Relaxed point defects in FeGa3 (P42/mnm)

Each is one defect in a periodic cell, named by the atoms that it adds and removes. Nearby atoms may have rearranged, and its site needn't be the most stable one. Unless it was free, the lattice is the bulk crystal's, which may come from another functional.

One interstitial P atom (Fe16Ga48P, net moment 1 μB), relaxed in r2SCAN with the lattice free:
65
Lattice="-6.1615 -6.1877 -6.5809 -6.1615 -6.1877 6.5808 -6.2083 6.2346 6.5809" pbc="T T T"
Ga -7.078 -5.223 -4.995
Ga -9.236 -6.188 -3.286
Fe -8.267 -4.07 -3.288
Ga -6.189 -3.006 -3.195
Ga -10.377 -10.295 -2.043
Ga -8.368 -8.352 -1.676
Ga -10.219 -4.05 -1.74
Ga -8.293 -2.153 -1.739
Ga -7.092 -5.247 -1.551
Ga -9.212 -6.145 0.016
Fe -11.346 -5.195 0.016
Ga -12.333 -3.061 0.016
Ga -6.141 -3.133 0.016
Fe -7.118 -1.049 0.016
Ga -9.273 -0.273 0.016
Ga -13.286 -5.204 1.543
Ga -5.208 -0.941 1.539
Ga -7.199 0.982 1.516
Ga -11.342 -7.137 1.581
Ga -7.092 -5.247 1.582
Ga -11.398 -0.952 1.598
Ga -8.368 -8.352 1.707
Ga -10.219 -4.05 1.771
Ga -8.293 -2.153 1.77
Ga -10.377 -10.295 2.074
Fe -14.472 -4.037 3.237
Ga -6.189 -3.006 3.226
Fe -4.05 -2.09 3.24
Ga -15.408 -6.178 3.273
Ga -9.236 -6.188 3.317
Fe -8.267 -4.07 3.319
Fe -10.235 -2.115 3.321
Ga -9.246 0.009 3.339
Fe -10.211 -8.278 3.372
Ga -12.367 -3.075 3.356
Fe -8.311 2.15 3.375
Ga -10.218 -4.052 4.859
Ga -8.292 -2.129 4.865
Ga -10.2 2.185 4.939
Ga -8.301 4.114 4.878
Ga -7.078 -5.223 5.026
Ga -11.393 -0.935 5.05
Ga -5.181 -0.949 5.031
Ga -11.37 -7.129 5.073
Ga -13.36 -5.205 5.096
Ga -7.124 0.984 5.069
Ga -9.219 -6.146 6.596
Fe -11.372 -5.195 6.596
Fe -17.459 -5.135 6.596
P -15.424 -4.013 6.596
Ga -12.334 -3.055 6.596
Ga -6.202 -3.086 6.596
Fe -7.118 -0.973 6.596
Fe -13.31 -0.916 6.596
Ga -9.255 0 6.596
Fe -11.373 0.994 6.596
Fe -7.116 5.296 6.596
Ga -11.393 -0.935 8.143
Ga -10.218 -4.052 8.333
Ga -8.292 -2.129 8.328
Ga -10.2 2.185 8.254
Ga -8.301 4.114 8.315
Ga -12.367 -3.075 9.837
Fe -10.235 -2.115 9.872
Ga -11.398 -0.952 11.595
